Relaxed structures from a DFT study of Ga on Sn's site in free-standing monolayer SnS (puckered)

They can include metastable forms and reference structures, such as a clean host or a free molecule. Learned potentials proposed many of the starting structures, and made any amorphous part.

A slab (GaS50Sn49, charge +2, net moment 1 μB), relaxed in r2SCAN+rVV10:
100
Lattice="19.7938 0 0 0 21.7673 0 0 0 19" pbc="T T F"
S 1.925 2.579 7.788
Sn 19.667 4.4 7.842
Sn 4.027 21.619 7.895
Sn 15.759 4.317 8.005
Sn 0.023 0.035 8.078
Sn 11.866 4.298 8.066
Sn 3.934 4.36 8.067
Sn 7.953 4.399 8.065
Sn 19.788 8.719 8.149
Sn 15.791 8.774 8.132
Sn 3.96 17.338 8.08
Sn 7.932 17.378 8.14
Sn 19.778 17.367 8.111
Sn 7.949 21.734 8.107
Sn 15.86 -0.002 8.178
Sn 3.913 8.707 8.152
Sn 7.911 8.712 8.196
Sn 11.886 8.769 8.18
Sn 3.942 13.026 8.158
Sn 7.892 13.039 8.202
Sn 11.831 13.014 8.25
Sn 15.84 13.046 8.195
Sn 19.78 13.03 8.151
Sn 11.881 17.401 8.187
Sn 15.816 17.375 8.192
Sn 11.893 21.727 8.157
S 17.776 2.615 8.413
S 5.972 2.673 8.423
S 9.879 2.602 8.535
S 13.837 2.553 8.52
S 1.979 6.916 8.508
S 5.862 6.917 8.543
S 17.76 7.025 8.465
S 1.969 15.625 8.542
S 1.974 20.024 8.451
S 5.963 19.965 8.52
S 9.921 7.032 8.577
S 13.836 7.012 8.552
S 1.957 11.307 8.618
S 5.941 11.301 8.632
S 17.815 11.285 8.631
S 5.943 15.632 8.567
S 13.845 15.624 8.634
S 17.791 15.644 8.597
S 9.914 15.664 8.636
S 9.903 19.992 8.581
S 13.88 20.028 8.619
S 9.817 11.222 8.679
S 13.838 11.334 8.676
S 17.888 20.086 8.652
Ga 2.203 2.105 10.004
S 3.89 0.564 10.393
S 19.667 4.755 10.418
S 15.815 4.761 10.549
S 7.887 0.435 10.624
S 0.337 0.867 10.572
S 3.332 4.052 10.629
S 11.901 4.758 10.605
S 7.947 4.881 10.624
S 0.027 17.827 10.649
S 3.938 17.834 10.615
S 11.872 0.432 10.684
S 15.908 0.495 10.682
S 0.003 9.058 10.698
S 3.921 9.137 10.696
S 11.887 9.147 10.745
S 15.836 9.111 10.69
S 3.951 13.477 10.699
S 7.905 13.508 10.74
S 15.841 13.48 10.741
S 19.787 13.494 10.693
S 7.897 17.846 10.688
S 11.894 17.87 10.725
S 15.861 17.861 10.737
S 7.787 8.973 10.783
S 11.823 13.436 10.794
Sn 5.909 2.237 10.963
Sn 17.906 2.368 10.992
Sn 1.877 6.291 11.012
Sn 17.761 6.521 10.987
Sn 1.998 19.603 11.009
Sn 9.882 2.151 11.076
Sn 13.89 2.166 11.081
Sn 9.994 6.506 11.104
Sn 13.864 6.49 11.07
Sn 6.151 6.762 11.062
Sn 1.969 15.231 11.085
Sn 5.916 15.234 11.107
Sn 17.823 15.221 11.132
Sn 5.929 19.559 11.067
Sn 9.894 19.596 11.133
Sn 1.939 10.84 11.161
Sn 9.917 10.836 11.201
Sn 17.832 10.812 11.166
Sn 5.848 10.876 11.168
Sn 13.894 10.859 11.212
Sn 9.871 15.239 11.168
Sn 13.844 15.187 11.164
Sn 17.842 19.545 11.162
Sn 13.866 19.615 11.166

A slab (GaS50Sn49, charge +1), relaxed in r2SCAN+rVV10:
100
Lattice="19.7938 0 0 0 21.7673 0 0 0 19" pbc="T T F"
S 1.921 2.587 7.775
Sn 19.662 4.412 7.86
Sn 4.029 21.617 7.907
Sn 15.755 4.332 8.027
Sn 3.936 4.366 8.045
Sn 0.018 0.023 8.065
Sn 11.867 4.315 8.098
Sn 7.956 4.413 8.098
Sn 19.791 8.71 8.136
Sn 15.791 8.754 8.112
Sn 3.96 17.337 8.142
Sn 7.951 21.729 8.108
Sn 11.893 21.714 8.141
Sn 15.858 21.745 8.147
Sn 3.916 8.704 8.158
Sn 7.904 8.694 8.195
Sn 11.887 8.755 8.164
Sn 3.945 13.039 8.192
Sn 19.781 13.046 8.179
Sn 7.893 13.054 8.235
Sn 15.843 13.065 8.22
Sn 7.928 17.378 8.202
Sn 11.879 17.406 8.243
Sn 15.82 17.381 8.249
Sn 19.783 17.365 8.166
Sn 11.831 13.028 8.276
S 17.774 2.632 8.412
S 5.975 2.685 8.434
S 9.875 2.617 8.55
S 13.833 2.569 8.524
S 1.983 6.916 8.524
S 17.765 7.011 8.475
S 1.98 20.021 8.46
S 5.961 19.964 8.537
S 5.854 6.907 8.576
S 9.919 7.024 8.596
S 13.834 6.996 8.565
S 1.96 11.313 8.617
S 5.944 11.308 8.639
S 17.813 11.296 8.62
S 1.974 15.626 8.611
S 5.942 15.635 8.638
S 9.9 19.982 8.597
S 13.877 20.009 8.626
S 9.819 11.231 8.674
S 13.839 11.348 8.664
S 13.844 15.632 8.687
S 9.91 15.67 8.698
S 17.795 15.65 8.658
S 17.886 20.065 8.655
Ga 2.2 2.114 9.985
S 3.885 0.575 10.396
S 19.678 4.75 10.43
S 7.885 0.44 10.62
S 0.339 0.869 10.556
S 3.339 4.061 10.61
S 11.9 4.758 10.631
S 15.817 4.761 10.565
S 11.871 0.431 10.666
S 15.909 0.49 10.651
S 7.946 4.884 10.652
S 0.004 9.066 10.682
S 3.921 9.144 10.696
S 15.838 9.113 10.666
S 11.891 9.153 10.726
S 3.952 13.457 10.731
S 19.787 13.476 10.719
S 0.034 17.844 10.69
S 3.94 17.852 10.661
S 7.893 17.865 10.737
S 7.789 8.979 10.778
S 11.822 13.422 10.82
S 7.906 13.494 10.771
S 15.843 13.47 10.765
S 11.891 17.884 10.769
S 15.861 17.871 10.781
Sn 5.908 2.243 10.963
Sn 17.897 2.357 10.981
Sn 1.884 6.291 11.018
Sn 17.768 6.517 10.995
Sn 1.998 19.622 11.019
Sn 9.886 2.149 11.081
Sn 13.892 2.159 11.075
Sn 9.998 6.513 11.121
Sn 13.867 6.495 11.083
Sn 6.158 6.773 11.087
Sn 1.936 10.846 11.149
Sn 17.831 10.814 11.143
Sn 5.929 19.58 11.082
Sn 9.894 19.617 11.144
Sn 9.926 10.844 11.186
Sn 5.85 10.88 11.165
Sn 13.9 10.86 11.189
Sn 1.968 15.21 11.152
Sn 5.914 15.215 11.176
Sn 9.87 15.223 11.225
Sn 13.846 15.173 11.211
Sn 17.827 15.206 11.19
Sn 13.866 19.633 11.168
Sn 17.842 19.566 11.162

A slab (GaS50Sn49, charge +1), relaxed in r2SCAN+rVV10:
100
Lattice="19.7938 0 0 0 21.7673 0 0 0 19" pbc="T T F"
Sn 4.074 4.511 7.891
Sn 19.679 4.512 7.892
Sn 4.034 21.687 7.906
Sn 19.724 21.688 7.902
Sn 7.942 0.021 8.05
Sn 15.812 0.024 8.046
S 1.979 2.751 7.979
Sn 7.978 4.372 7.96
Sn 11.876 4.353 8.019
Sn 15.776 4.373 7.96
Sn 3.965 8.747 8.02
Sn 19.789 8.747 8.02
Sn 3.971 17.34 8.049
Sn 19.785 17.34 8.047
Sn 11.877 21.751 8.049
Sn 7.934 8.722 8.067
Sn 11.877 8.709 8.082
Sn 15.82 8.722 8.066
Sn 3.969 13.037 8.076
Sn 7.936 13.046 8.112
Sn 11.878 13.042 8.14
Sn 15.819 13.045 8.111
Sn 19.785 13.037 8.076
Sn 7.93 17.392 8.111
Sn 11.878 17.426 8.134
Sn 15.827 17.393 8.109
S 5.953 2.672 8.337
S 17.801 2.672 8.336
S 1.98 7.002 8.404
S 1.982 20.043 8.388
S 9.909 2.61 8.453
S 13.844 2.61 8.452
S 5.933 6.975 8.451
S 9.895 6.969 8.492
S 13.858 6.969 8.492
S 17.821 6.976 8.45
S 1.98 11.305 8.504
S 5.957 11.316 8.526
S 17.797 11.315 8.525
S 1.981 15.633 8.506
S 5.955 15.641 8.534
S 17.801 15.642 8.532
S 5.936 20.034 8.504
S 9.881 20.035 8.518
S 13.873 20.036 8.516
S 17.819 20.037 8.497
S 9.909 11.297 8.558
S 13.847 11.297 8.558
S 9.904 15.689 8.582
S 13.853 15.69 8.581
Ga 1.979 1.706 9.906
S 0.046 4.731 10.443
S 3.914 4.731 10.442
S 0.115 0.642 10.463
S 3.844 0.644 10.464
S 7.892 4.768 10.508
S 15.862 4.768 10.508
S 11.877 0.447 10.577
S 7.863 0.52 10.56
S 15.891 0.521 10.557
S 11.877 4.787 10.557
S 0 9.115 10.565
S 3.96 9.116 10.565
S 7.905 9.099 10.611
S 11.878 9.089 10.632
S 15.849 9.098 10.609
S 0.002 13.466 10.613
S 3.958 13.466 10.613
S 0.016 17.842 10.57
S 3.946 17.839 10.573
S 7.893 17.882 10.647
S 15.864 17.886 10.644
S 7.927 13.478 10.651
S 11.878 13.483 10.676
S 15.829 13.479 10.65
S 11.879 17.913 10.663
Sn 5.956 2.4 10.888
Sn 17.796 2.4 10.888
Sn 1.981 6.491 10.925
Sn 1.981 19.573 10.943
Sn 9.893 2.191 10.998
Sn 13.861 2.191 10.997
Sn 5.889 6.489 10.972
Sn 9.894 6.507 11.016
Sn 13.86 6.507 11.016
Sn 17.865 6.49 10.971
Sn 1.98 10.843 11.035
Sn 1.98 15.195 11.048
Sn 5.927 19.563 11.036
Sn 17.831 19.569 11.03
Sn 5.932 10.841 11.055
Sn 9.89 10.822 11.084
Sn 13.865 10.822 11.084
Sn 17.823 10.841 11.054
Sn 5.934 15.193 11.069
Sn 9.899 15.209 11.109
Sn 13.858 15.21 11.108
Sn 17.821 15.195 11.067
Sn 9.893 19.64 11.059
Sn 13.865 19.642 11.057

A slab (GaS50Sn49, charge +1), relaxed in r2SCAN+rVV10:
100
Lattice="19.7938 0 0 0 21.7673 0 0 0 19" pbc="T T F"
Sn 19.527 4.557 7.736
S 1.822 2.714 7.793
Sn 3.972 4.295 8.142
Sn 15.675 4.427 8.07
Sn 0.04 0.079 8.159
Sn 7.908 4.348 8.225
Sn 11.818 4.331 8.151
Sn 0.044 8.749 8.191
Sn 3.957 8.735 8.195
Sn 11.818 8.814 8.207
Sn 15.761 8.8 8.172
Sn 0.015 13.07 8.249
Sn 4.07 21.661 8.214
Sn 7.999 21.662 8.174
Sn 11.915 21.696 8.208
Sn 15.875 21.747 8.192
Sn 7.885 8.715 8.254
Sn 11.842 13.044 8.342
Sn 15.877 13.042 8.272
Sn 3.953 13.095 8.269
Sn 7.865 13.125 8.295
Sn 11.929 17.344 8.268
Sn 3.935 17.433 8.261
Sn 7.955 17.383 8.28
Sn 15.851 17.351 8.299
Sn 19.788 17.392 8.264
S 17.707 2.753 8.424
S 2.038 6.926 8.529
S 17.824 7.011 8.511
S 5.968 2.578 8.605
S 9.869 2.607 8.635
S 13.817 2.626 8.58
S 5.865 6.924 8.634
S 13.776 7.085 8.618
S 6.051 19.867 8.583
S 1.94 20.071 8.603
S 9.889 7.045 8.653
S 1.984 11.338 8.678
S 9.788 11.31 8.727
S 13.92 11.264 8.698
S 17.859 11.276 8.672
S 5.943 11.351 8.712
S 10.01 15.562 8.699
S 13.9 15.583 8.732
S 17.815 15.629 8.716
S 1.976 15.659 8.711
S 5.901 15.712 8.717
S 9.966 19.937 8.658
S 13.91 20.011 8.679
S 17.902 20.107 8.743
Ga 1.48 2.855 10.029
S 0.003 4.697 10.34
S 0.293 1.007 10.639
S 15.756 4.906 10.612
S 4.096 0.216 10.723
S 7.966 0.359 10.698
S 11.902 0.438 10.732
S 15.893 0.542 10.692
S 3.363 4.005 10.702
S 11.861 4.786 10.681
S 15.924 9.029 10.746
S 0.054 9.079 10.737
S 3.933 9.166 10.74
S 7.934 4.9 10.76
S 7.781 9.012 10.839
S 11.842 9.231 10.773
S 15.877 13.432 10.817
S 0.007 13.475 10.794
S 3.955 13.493 10.808
S 7.887 13.579 10.833
S 8.011 17.738 10.798
S 0 17.832 10.787
S 11.952 17.823 10.794
S 15.874 17.851 10.83
S 3.896 17.96 10.788
S 11.901 13.343 10.887
Sn 17.767 2.422 11.008
Sn 1.962 6.336 11.016
Sn 17.606 6.741 11.028
Sn 5.895 2.039 11.137
Sn 13.855 2.197 11.127
Sn 13.757 6.566 11.138
Sn 6.155 6.802 11.149
Sn 9.896 2.117 11.163
Sn 9.954 6.538 11.183
Sn 17.877 10.83 11.194
Sn 1.971 10.882 11.209
Sn 5.851 10.912 11.23
Sn 9.888 10.928 11.242
Sn 13.846 10.917 11.222
Sn 1.967 15.229 11.243
Sn 9.856 15.312 11.241
Sn 9.912 19.518 11.206
Sn 17.838 19.55 11.242
Sn 13.879 19.595 11.216
Sn 1.956 19.691 11.151
Sn 5.868 19.746 11.161
Sn 13.874 15.134 11.264
Sn 17.837 15.208 11.253
Sn 5.903 15.298 11.255

A slab (GaS50Sn49, net moment 1 μB), relaxed in r2SCAN+rVV10:
100
Lattice="19.7938 0 0 0 21.7673 0 0 0 19" pbc="T T F"
Sn 7.917 0 8.035
Sn 15.834 0.002 8.03
Sn 7.927 4.347 8.018
Sn 11.877 4.345 8.044
Sn 15.828 4.345 8.014
Sn 3.982 4.377 7.965
Sn 19.77 4.378 7.964
Sn 0.002 8.702 8.037
Sn 3.957 8.703 8.038
Sn 3.963 17.391 8.036
Sn 19.79 17.394 8.035
Sn 3.965 21.743 7.982
Sn 19.79 21.745 7.977
Sn 11.875 21.758 8.04
Sn 7.92 8.703 8.059
Sn 11.876 8.699 8.065
Sn 15.833 8.706 8.057
Sn 3.962 13.05 8.052
Sn 7.923 13.054 8.068
Sn 11.878 13.056 8.082
Sn 15.83 13.055 8.069
Sn 19.791 13.051 8.052
Sn 7.919 17.414 8.065
Sn 11.876 17.422 8.074
Sn 15.834 17.415 8.063
S 1.979 2.632 8.215
S 5.936 2.617 8.413
S 17.817 2.618 8.41
S 1.98 20.02 8.424
S 9.897 2.611 8.464
S 13.856 2.61 8.462
S 1.979 6.964 8.453
S 5.937 6.969 8.463
S 9.897 6.963 8.484
S 13.857 6.966 8.481
S 17.816 6.97 8.461
S 1.979 11.321 8.48
S 5.944 11.319 8.488
S 9.903 11.319 8.505
S 13.852 11.317 8.504
S 17.809 11.321 8.488
S 1.979 15.665 8.475
S 5.947 15.669 8.489
S 9.898 15.686 8.508
S 13.856 15.688 8.509
S 17.806 15.671 8.489
S 5.932 20.03 8.467
S 9.892 20.03 8.483
S 13.86 20.031 8.48
S 17.822 20.03 8.459
S 0.092 0.514 10.503
S 3.868 0.516 10.506
Ga 1.981 1.99 10.459
S 0.02 4.731 10.512
S 3.937 4.731 10.513
S 15.848 4.775 10.547
S 11.877 0.441 10.566
S 7.885 0.458 10.556
S 15.869 0.454 10.552
S 7.904 4.773 10.552
S 11.878 4.783 10.574
S 0.003 9.134 10.569
S 3.957 9.133 10.57
S 7.915 9.13 10.591
S 11.877 9.128 10.599
S 15.841 9.13 10.589
S 0 13.496 10.581
S 3.958 13.495 10.581
S 7.92 13.498 10.598
S 11.878 13.503 10.612
S 15.834 13.499 10.598
S 0.006 17.856 10.559
S 3.954 17.854 10.56
S 7.905 17.873 10.596
S 11.877 17.876 10.602
S 15.849 17.876 10.593
Sn 17.873 2.217 10.949
Sn 5.884 2.223 10.952
Sn 9.879 2.166 10.996
Sn 13.874 2.166 10.993
Sn 1.976 6.455 10.976
Sn 5.898 6.479 10.984
Sn 9.888 6.506 11.009
Sn 13.866 6.508 11.007
Sn 17.85 6.48 10.982
Sn 1.979 10.864 11.008
Sn 5.932 10.861 11.016
Sn 9.893 10.86 11.032
Sn 13.86 10.859 11.031
Sn 17.823 10.863 11.015
Sn 1.979 15.232 11.007
Sn 5.935 15.227 11.018
Sn 9.897 15.233 11.035
Sn 13.858 15.235 11.036
Sn 17.818 15.229 11.018
Sn 1.98 19.6 10.967
Sn 5.927 19.593 10.995
Sn 9.893 19.611 11.015
Sn 13.861 19.613 11.013
Sn 17.827 19.599 10.988

A slab (GaS50Sn49, net moment 1 μB), relaxed in r2SCAN+rVV10:
100
Lattice="19.7938 0 0 0 21.7673 0 0 0 19" pbc="T T F"
S 1.945 2.583 7.936
Sn 19.742 4.359 7.9
Sn 4.015 21.662 7.902
Sn 0.019 0.064 8.03
Sn 7.909 4.278 7.981
Sn 11.852 4.342 8.03
Sn 15.784 4.337 7.999
Sn 3.92 8.706 8.015
Sn 11.871 8.708 8.026
Sn 15.807 8.75 8.04
Sn 7.995 8.838 7.962
Sn 15.855 0.012 8.105
Sn 0.062 8.626 8.127
Sn 0.002 13.041 8.101
Sn 15.868 13.044 8.124
Sn 3.954 13.057 8.073
Sn 7.934 13.092 8.077
Sn 11.911 13.12 8.116
Sn 3.956 17.373 8.06
Sn 7.939 17.405 8.093
Sn 11.92 17.429 8.137
Sn 19.784 17.399 8.091
Sn 7.944 21.734 8.072
Sn 11.898 21.735 8.073
S 6.026 7.123 8.186
Sn 15.873 17.437 8.152
S 17.779 2.609 8.416
S 9.892 6.987 8.404
S 17.773 7.01 8.442
S 1.966 20.036 8.422
S 5.93 2.565 8.491
S 9.887 2.577 8.46
S 13.829 2.601 8.47
S 13.84 6.974 8.455
S 1.976 11.33 8.521
S 5.947 11.335 8.464
S 13.861 11.349 8.532
S 17.843 11.269 8.52
S 9.938 11.397 8.521
S 1.967 15.663 8.515
S 5.946 15.674 8.518
S 5.963 19.973 8.473
S 9.915 19.995 8.516
Sn 4.025 4.446 8.614
S 2.033 6.827 8.566
S 9.925 15.691 8.555
S 13.915 15.702 8.577
S 17.814 15.672 8.567
S 13.875 20.023 8.553
S 17.864 20.097 8.584
Ga 2.11 1.98 10.126
S 3.873 0.463 10.419
S 19.633 4.748 10.464
S 7.865 4.816 10.482
S 11.824 4.799 10.549
S 15.791 4.779 10.529
S 7.929 9.138 10.522
S 7.923 0.383 10.597
S 11.866 0.448 10.598
S 15.859 0.495 10.615
S 0.231 0.738 10.567
Sn 5.751 6.385 10.626
S 0.037 9.07 10.648
S 3.988 9.122 10.55
S 11.865 9.132 10.566
S 15.821 9.13 10.583
S 0.007 13.476 10.636
S 3.965 13.489 10.605
S 7.923 13.507 10.613
S 0.02 17.86 10.614
S 3.944 17.853 10.581
S 7.915 17.861 10.629
S 11.908 13.527 10.656
S 15.865 13.467 10.659
S 11.905 17.866 10.665
S 15.881 17.905 10.691
Sn 9.819 6.561 10.937
Sn 5.912 2.124 11.009
Sn 9.881 2.164 10.996
Sn 13.86 2.193 11.012
Sn 17.855 2.335 10.973
S 3.135 3.8 11.039
Sn 13.794 6.521 10.981
Sn 17.736 6.533 10.961
Sn 2.015 10.823 11.042
Sn 5.944 10.845 10.992
Sn 17.837 10.82 11.045
Sn 9.883 10.858 11.033
Sn 13.842 10.857 11.049
Sn 1.985 15.215 11.047
Sn 5.939 15.217 11.048
Sn 1.998 19.619 10.971
Sn 5.938 19.562 11.008
Sn 1.882 6.222 11.084
Sn 9.908 15.234 11.079
Sn 13.896 15.223 11.1
Sn 17.838 15.202 11.091
Sn 9.909 19.601 11.057
Sn 13.875 19.629 11.086
Sn 17.852 19.595 11.087

A slab (GaS50Sn49, net moment 1 μB), relaxed in r2SCAN+rVV10:
100
Lattice="19.7938 0 0 0 21.7673 0 0 0 19" pbc="T T F"
S 1.941 2.579 7.94
Sn 19.738 4.358 7.904
Sn 4.015 21.665 7.907
Sn 0.018 0.066 8.036
Sn 7.903 4.278 7.984
Sn 11.85 4.342 8.03
Sn 15.783 4.335 8.001
Sn 3.916 8.704 8.011
Sn 11.869 8.705 8.02
Sn 15.806 8.748 8.037
Sn 7.99 8.837 7.957
Sn 15.853 0.013 8.109
Sn 0.06 8.626 8.123
Sn -0.001 13.043 8.097
Sn 15.865 13.046 8.119
Sn 3.952 13.06 8.069
Sn 7.932 13.092 8.071
Sn 11.907 13.119 8.11
Sn 3.954 17.376 8.061
Sn 7.936 17.408 8.093
Sn 11.916 17.432 8.136
Sn 19.783 17.405 8.094
Sn 7.94 21.735 8.077
Sn 11.894 21.739 8.078
S 6.021 7.122 8.18
Sn 15.871 17.442 8.154
S 17.777 2.607 8.42
S 9.889 6.984 8.399
S 17.772 7.009 8.44
S 1.965 20.038 8.427
S 5.926 2.564 8.5
S 9.883 2.578 8.462
S 13.827 2.6 8.472
S 13.839 6.972 8.451
S 1.973 11.333 8.515
S 5.945 11.336 8.455
S 17.84 11.27 8.514
S 9.935 11.396 8.514
S 13.859 11.35 8.525
S 1.964 15.667 8.515
S 5.943 15.676 8.517
S 5.959 19.973 8.481
S 9.911 19.996 8.519
Sn 4.014 4.443 8.611
S 2.03 6.824 8.564
S 9.923 15.694 8.553
S 13.913 15.706 8.575
S 17.812 15.677 8.566
S 13.872 20.027 8.557
S 17.862 20.098 8.591
Ga 2.111 1.982 10.133
S 3.871 0.464 10.427
S 19.632 4.748 10.467
S 7.859 4.823 10.485
S 11.822 4.8 10.548
S 15.791 4.78 10.531
S 3.984 9.123 10.545
S 7.926 9.136 10.516
S 7.922 0.383 10.601
S 11.863 0.451 10.602
S 15.855 0.495 10.62
S 0.23 0.738 10.574
Sn 5.747 6.39 10.622
S 0.034 9.073 10.643
S 11.863 9.132 10.559
S 15.818 9.131 10.579
S 0.004 13.477 10.632
S 3.963 13.49 10.602
S 7.921 13.505 10.607
S 11.906 13.526 10.65
S 0.018 17.862 10.618
S 3.943 17.851 10.584
S 7.913 17.86 10.63
S 15.863 13.467 10.654
S 11.902 17.865 10.665
S 15.877 17.906 10.694
Sn 9.817 6.565 10.932
Sn 5.913 2.124 11.018
Sn 9.878 2.167 10.999
Sn 13.858 2.196 11.015
Sn 17.852 2.333 10.977
S 3.137 3.802 11.039
Sn 13.793 6.522 10.977
Sn 17.737 6.533 10.96
Sn 2.014 10.825 11.036
Sn 5.942 10.845 10.983
Sn 17.834 10.822 11.039
Sn 9.88 10.858 11.026
Sn 13.838 10.858 11.041
Sn 1.984 15.215 11.046
Sn 5.938 15.215 11.047
Sn 1.997 19.62 10.976
Sn 5.937 19.559 11.014
Sn 1.882 6.224 11.081
Sn 9.905 15.232 11.076
Sn 13.893 15.223 11.096
Sn 17.835 15.202 11.088
Sn 9.906 19.6 11.06
Sn 13.87 19.629 11.089
Sn 17.85 19.596 11.093

A slab (GaS50Sn49, net moment 1 μB), relaxed in HSE06:
100
Lattice="19.8228 0 0 0 22.1929 0 0 0 19" pbc="T T F"
S 1.929 2.636 7.933
Sn 19.757 4.406 7.917
Sn 4.01 22.072 7.93
Sn 7.912 4.345 8.019
Sn 15.791 4.402 8.035
Sn 7.996 8.994 7.992
Sn 0.013 0.055 8.072
Sn 11.854 4.405 8.067
Sn 3.908 8.834 8.055
Sn 11.883 8.862 8.053
Sn 15.827 8.901 8.074
Sn 3.951 13.294 8.11
Sn 7.933 13.33 8.11
Sn 19.821 13.274 8.138
Sn 11.921 13.356 8.148
Sn 3.952 17.699 8.1
Sn 7.94 17.731 8.133
Sn 19.808 17.723 8.131
Sn 7.944 22.139 8.112
Sn 11.905 22.141 8.116
S 6.024 7.274 8.185
Sn 0.071 8.757 8.167
Sn 15.89 13.279 8.156
Sn 11.927 17.756 8.177
Sn 15.889 17.761 8.19
Sn 15.87 22.19 8.15
S 17.787 2.668 8.402
S 9.9 7.145 8.39
S 13.855 7.125 8.438
S 17.799 7.155 8.424
S 1.962 20.453 8.419
S 5.936 2.634 8.492
S 9.891 2.637 8.454
S 13.835 2.665 8.462
S 17.863 11.502 8.508
S 1.974 11.562 8.51
S 5.947 11.57 8.452
S 9.942 11.632 8.501
S 13.88 11.584 8.514
S 1.962 15.983 8.509
S 5.944 15.996 8.509
S 9.931 16.014 8.542
S 5.959 20.376 8.466
S 9.918 20.399 8.508
S 13.888 20.427 8.547
Sn 4.02 4.496 8.599
S 2.032 6.946 8.585
S 13.925 16.027 8.565
S 17.836 15.995 8.558
S 17.882 20.509 8.59
Ga 2.112 2.023 10.122
S 3.868 0.501 10.436
S 19.64 4.836 10.475
S 7.869 4.936 10.509
S 7.936 9.335 10.542
S 7.922 0.401 10.627
S 11.875 0.465 10.631
S 15.872 0.524 10.649
S 0.233 0.782 10.594
S 11.83 4.915 10.573
S 15.803 4.886 10.556
Sn 5.749 6.482 10.601
S 3.99 9.308 10.576
S 11.878 9.327 10.584
S 15.842 9.317 10.608
S 3.964 13.765 10.634
S 7.927 13.783 10.638
S 0.016 18.227 10.646
S 3.94 18.216 10.613
S 0.031 9.261 10.674
S 15.882 13.747 10.681
S 0.001 13.751 10.663
S 11.918 13.803 10.678
S 7.915 18.224 10.66
S 11.912 18.23 10.696
S 15.895 18.263 10.719
Sn 17.754 6.638 10.933
Sn 9.828 6.683 10.913
Sn 5.907 2.154 11
Sn 9.883 2.178 10.981
Sn 13.869 2.218 10.997
Sn 17.875 2.37 10.952
S 3.137 3.86 11.019
Sn 13.805 6.635 10.955
Sn 2.015 11.012 11.021
Sn 5.946 11.041 10.969
Sn 17.86 11.011 11.024
Sn 9.894 11.058 11.005
Sn 13.86 11.051 11.02
Sn 1.981 15.492 11.031
Sn 5.939 15.497 11.03
Sn 5.937 19.929 10.994
Sn 1.993 19.987 10.958
Sn 9.912 19.967 11.041
Sn 1.884 6.272 11.081
Sn 9.913 15.513 11.056
Sn 13.91 15.504 11.078
Sn 17.858 15.481 11.071
Sn 13.886 19.991 11.071
Sn 17.869 19.955 11.083

A slab (GaS50Sn49, charge -1), relaxed in r2SCAN+rVV10:
100
Lattice="19.7938 0 0 0 21.7673 0 0 0 19" pbc="T T F"
Sn 7.919 17.421 7.946
Sn 11.877 17.392 7.937
Sn 15.836 17.421 7.947
Sn 0.004 0.004 7.989
Sn 3.955 0.001 7.985
Sn 0.069 4.244 8.006
Sn 3.889 4.245 8.007
Sn 7.876 4.329 7.992
Sn 15.875 4.328 7.992
Sn 11.877 4.35 7.976
Sn 0.011 8.678 7.98
Sn 3.948 8.679 7.981
Sn 7.906 8.704 7.972
Sn 11.876 8.704 7.971
Sn 15.847 8.705 7.972
Sn 0.004 13.073 7.967
Sn 3.955 13.073 7.967
Sn 7.913 13.07 7.957
Sn 11.877 13.076 7.952
Sn 15.841 13.069 7.958
Sn 0.002 17.442 7.957
Sn 3.957 17.44 7.957
Sn 7.918 21.746 7.95
Sn 15.835 21.747 7.951
Sn 11.877 21.761 7.957
S 5.973 19.992 8.348
S 17.781 19.993 8.349
S 5.926 2.574 8.427
S 9.892 2.624 8.395
S 13.861 2.623 8.397
S 17.825 2.574 8.428
S 1.979 6.954 8.428
S 5.941 6.977 8.403
S 9.893 6.974 8.396
S 13.859 6.976 8.396
S 17.812 6.976 8.403
S 1.98 11.341 8.397
S 5.931 11.338 8.39
S 9.894 11.341 8.384
S 13.86 11.34 8.385
S 17.822 11.337 8.391
S 1.979 15.698 8.386
S 5.935 15.692 8.377
S 9.903 15.658 8.368
S 13.852 15.659 8.369
S 17.819 15.691 8.377
S 1.979 20.019 8.385
S 9.912 20.021 8.375
S 13.842 20.021 8.374
S 1.979 2.535 8.499
S 3.995 0.316 10.501
S 19.758 0.319 10.505
S 7.931 0.408 10.479
S 11.876 0.44 10.481
S 15.821 0.409 10.48
S 3.971 4.778 10.527
S 7.912 4.789 10.51
S 11.876 4.798 10.5
S 15.839 4.79 10.511
S 19.782 4.776 10.526
S 0.001 9.16 10.501
S 3.959 9.159 10.502
S 7.922 9.17 10.493
S 11.876 9.167 10.49
S 15.833 9.169 10.494
S 0.002 13.529 10.489
S 3.958 13.529 10.489
S 7.911 13.521 10.48
S 11.878 13.51 10.477
S 15.843 13.52 10.481
S 7.934 17.842 10.464
S 11.877 17.832 10.461
S 15.82 17.842 10.465
S 3.963 17.878 10.478
S 19.791 17.878 10.479
Sn 5.872 2.076 10.949
Sn 17.878 2.078 10.95
Sn 9.883 2.156 10.916
Sn 13.868 2.155 10.917
Sn 5.913 6.508 10.93
Sn 9.883 6.52 10.92
Sn 13.868 6.522 10.92
Sn 17.839 6.508 10.93
Sn 1.98 10.886 10.921
Sn 5.936 10.892 10.916
Sn 9.897 10.903 10.91
Sn 13.856 10.902 10.91
Sn 17.819 10.892 10.916
Sn 1.98 15.267 10.91
Sn 5.94 15.27 10.904
Sn 9.896 15.253 10.898
Sn 13.858 15.253 10.899
Sn 17.815 15.269 10.905
Sn 1.981 19.638 10.921
Sn 5.912 19.646 10.89
Sn 9.891 19.565 10.901
Sn 13.862 19.565 10.9
Sn 17.839 19.644 10.89
Sn 1.979 6.464 10.958
Ga 1.978 2.097 11.063
